Relaxed structures from a DFT study of the reaction Ti-O + H2O → Ti-OH + H-O of one molecule with one Ti-O bond in amorphous SrTiO3

They can include metastable forms, forms that only their symmetry keeps from distorting, and reference structures, such as a clean host or a free molecule. Many lattices were held, and may come from another functional. Learned potentials proposed many of the starting structures, and made any amorphous part.

A cell of the film after the reaction (2 H, 64 O, 21 Sr and 21 Ti atoms), relaxed in r2SCAN+rVV10:
108
Lattice="11.5329 0.0916 -0.0986 0.0963 11.2279 0.1256 -0.1031 0.1355 11.4863" pbc="T T T"
Ti 0.782 3.313 0.034
O 0.553 5.138 0.141
Ti 9.321 8.47 0.146
O 10.214 3.47 0.243
Sr 7.636 3.31 0.336
O 7.996 9.882 0.329
Ti 4.19 3.244 0.398
Ti 3.582 8.781 0.381
Sr 5.622 11.231 0.524
O 3.731 6.891 0.82
O 5.459 4.547 0.897
O 9.669 6.818 0.956
O 0.203 10.909 1.044
O 8.59 1.137 1.159
Ti 10.211 5.043 1.274
O 4.23 1.791 1.461
O 1.596 8.893 1.534
O 1.046 2.488 1.702
O 4.127 9.784 1.81
Sr 2.28 0.325 2.008
O 6.156 7.022 2.048
Ti 8.444 10.752 2.04
O 8.722 4.614 2.15
Sr 1.593 6.477 2.135
O 9.7 9.251 2.12
O 3.142 4.361 2.245
Ti 4.799 5.887 2.234
Ti 0.121 9.417 2.518
O 11.36 4.79 2.72
O 6.779 10.893 2.723
Sr 10.072 2.198 2.908
Sr 8.335 7.025 3.103
Ti 1.81 3.428 3.2
Sr 4.983 2.566 3.576
O 0.136 7.901 3.643
O 7.355 2.232 3.725
O 5.611 4.859 3.747
O 3.938 6.811 3.739
O 0.553 10.631 3.749
Sr 5.174 9.265 3.796
O 9.112 11.327 3.819
O 2.757 2.118 3.978
H 10.762 6.929 4.249
Ti 7.337 0.625 4.396
O 0.44 2.772 4.532
O 1.673 4.98 4.531
O 10.136 6.271 4.744
Ti 11.344 4.555 4.765
O 7.625 9.098 4.782
O 5.468 0.4 4.86
Ti 5.231 6.149 5.038
O 9.693 3.47 5.078
O 7.028 6.571 5.164
Sr 10.166 9.57 5.17
Sr 7.496 4.091 5.414
Sr 1.815 0.382 5.463
Sr 1.935 7.404 5.479
O 3.157 9.532 5.503
H 9.908 2.85 5.813
O 4.976 7.757 6.053
O 7.566 1.183 6.237
Ti 7.112 8.214 6.254
Sr 2.617 3.831 6.52
O 11.483 4.96 6.611
O 5.015 5.151 6.551
O 11.421 7.862 6.576
O 4.899 2.513 6.683
Ti 5.496 0.838 6.763
O 11.437 10.946 6.779
Ti 10.351 6.452 6.852
Ti 4.241 9.453 6.963
O 6.137 9.787 6.965
O 8.765 8.074 7.062
O 8.578 5.325 7.29
O 1.442 1.807 7.457
O 9.96 2.033 7.549
O 2.702 6.062 7.487
O 3.97 11.245 7.51
Ti 4.418 6.575 7.847
Ti -0.052 0.93 7.948
Ti 8.227 1.219 8.102
O 6.511 7.221 8.206
O 3.809 8.341 8.296
O 6.343 0.858 8.458
Sr 10.654 9.09 8.556
Sr 5.997 3.675 8.706
Ti 8.168 6.524 8.707
O 10.276 6.553 8.702
O 9.008 10.963 8.896
Sr 10.025 4.041 8.992
Sr 6.832 9.684 9.307
Sr 2.777 1.316 9.449
O 4.547 5.661 9.398
O 8.183 2.451 9.468
O 0.486 11.043 9.583
O 7.686 5.261 9.917
Sr 2.141 6.207 10.006
O 0.254 2.47 10.05
O 8.352 7.965 10.11
O 5.063 2.532 10.603
O 1.927 8.514 10.609
Sr 9.96 0.939 10.788
O 2.514 3.605 10.903
O 4.981 9.144 10.899
O 10.711 9.221 10.944
Sr 5.981 6.83 11.012
Ti 1.025 10.05 11.166
O 2.678 10.913 11.306
